Relaxed crystal structures

NiFe2O4 (P4122), relaxed in r2SCANh:
{"group": "P4_122", "cell": {"a": 5.875, "c": 8.311}, "sites": [["Ni", "4a", 0, 0.249, 0], ["Fe", "4b", 0.5, 0.2422, 0], ["Fe", "4c", 0.25, 0.25, 0.375], ["O", "8d", -0.0119, 0.7454, 0.253], ["O", "8d", 0.5104, 0.2555, 0.2417]]}

Ni7Fe22O40 (P-1), relaxed in r2SCAN+U:
{"group": "P-1", "cell": {"a": 10.256, "b": 10.196, "c": 8.353, "alpha": 66.16, "beta": 66.01, "gamma": 80.7}, "sites": [["Ni", "1g", 0, 0.5, 0.5], ["Ni", "2i", 0.7013, 0.6007, 0.6002], ["Ni", "2i", 0.6017, 0.7999, 0.7997], ["Ni", "2i", 0.7001, 0.0991, 0.6005], ["Fe", "1d", 0.5, 0, 0], ["Fe", "1e", 0.5, 0.5, 0], ["Fe", "2i", 0.8016, 0.401, 0.4023], ["Fe", "2i", 0.8996, 0.1899, 0.1978], ["Fe", "2i", 0.1951, 0.093, 0.1016], ["Fe", "2i", 0.5957, 0.2979, 0.3043], ["Fe", "2i", 0.0968, 0.2887, 0.7977], ["Fe", "2i", 0.1499, 0.4508, 0.0742], ["Fe", "2i", 0.9491, 0.8502, 0.4827], ["Fe", "2i", 0.7501, 0.2537, 0.8742], ["Fe", "2i", 0.5535, 0.6517, 0.2733], ["Fe", "2i", 0.3526, 0.052, 0.6759], ["O", "2i", 0.0964, 0.2909, 0.0486], ["O", "2i", 0.8991, 0.6964, 0.4465], ["O", "2i", 0.6971, 0.0929, 0.8536], ["O", "2i", 0.5011, 0.4939, 0.2453], ["O", "2i", 0.2983, 0.8912, 0.6542], ["O", "2i", 0.2058, 0.1127, 0.8514], ["O", "2i", 0.9903, 0.5028, 0.2547], ["O", "2i", 0.7924, 0.9009, 0.6649], ["O", "2i", 0.5931, 0.3062, 0.0587], ["O", "2i", 0.3946, 0.6977, 0.4616], ["O", "2i", 0.9018, 0.2155, 0.9519], ["O", "2i", 0.7111, 0.5964, 0.349], ["O", "2i", 0.5065, 0.9984, 0.7577], ["O", "2i", 0.3074, 0.4022, 0.1478], ["O", "2i", 0.1076, 0.7921, 0.5605], ["O", "2i", 0.0029, 0.0107, 0.2585], ["O", "2i", 0.8009, 0.4056, 0.6372], ["O", "2i", 0.6022, 0.8094, 0.0405], ["O", "2i", 0.4061, 0.2068, 0.4397], ["O", "2i", 0.2045, 0.6083, 0.835]]}

Ni7Fe22O40 (P-1), relaxed in r2SCAN+U:
{"group": "P-1", "cell": {"a": 10.218, "b": 10.304, "c": 8.361, "alpha": 65.88, "beta": 66.04, "gamma": 80.55}, "sites": [["Ni", "1e", 0.5, 0.5, 0], ["Ni", "2i", 0.5989, 0.302, 0.2966], ["Ni", "2i", 0.2019, 0.1014, 0.0937], ["Ni", "2i", 0.8022, 0.395, 0.4], ["Fe", "1a", 0, 0, 0], ["Fe", "1b", 0, 0, 0.5], ["Fe", "1d", 0.5, 0, 0], ["Fe", "1g", 0, 0.5, 0.5], ["Fe", "2i", 0.6092, 0.8, 0.7948], ["Fe", "2i", 0.6972, 0.1054, 0.5975], ["Fe", "2i", 0.8987, 0.2047, 0.1961], ["Fe", "2i", 0.6997, 0.596, 0.6008], ["Fe", "2i", 0.1034, 0.3038, 0.7928], ["Fe", "2i", 0.149, 0.4483, 0.0756], ["Fe", "2i", 0.7464, 0.2489, 0.8771], ["Fe", "2i", 0.5464, 0.6484, 0.2756], ["Fe", "2i", 0.3459, 0.0515, 0.6715], ["O", "2i", 0.0962, 0.2978, 0.0408], ["O", "2i", 0.8913, 0.6754, 0.4484], ["O", "2i", 0.6912, 0.0946, 0.8516], ["O", "2i", 0.4941, 0.4932, 0.2517], ["O", "2i", 0.2998, 0.8925, 0.6496], ["O", "2i", 0.19, 0.1037, 0.8531], ["O", "2i", 0.9946, 0.5021, 0.2564], ["O", "2i", 0.792, 0.9149, 0.6592], ["O", "2i", 0.5879, 0.2979, 0.0595], ["O", "2i", 0.3938, 0.7046, 0.4561], ["O", "2i", 0.9075, 0.1955, 0.9518], ["O", "2i", 0.7038, 0.5978, 0.3527], ["O", "2i", 0.505, 0.998, 0.7534], ["O", "2i", 0.305, 0.3936, 0.1571], ["O", "2i", 0.1085, 0.8125, 0.5557], ["O", "2i", 0.0022, 0.0196, 0.2362], ["O", "2i", 0.8006, 0.4042, 0.644], ["O", "2i", 0.5981, 0.8081, 0.0399], ["O", "2i", 0.3977, 0.2076, 0.4378], ["O", "2i", 0.2004, 0.6076, 0.8446]]}
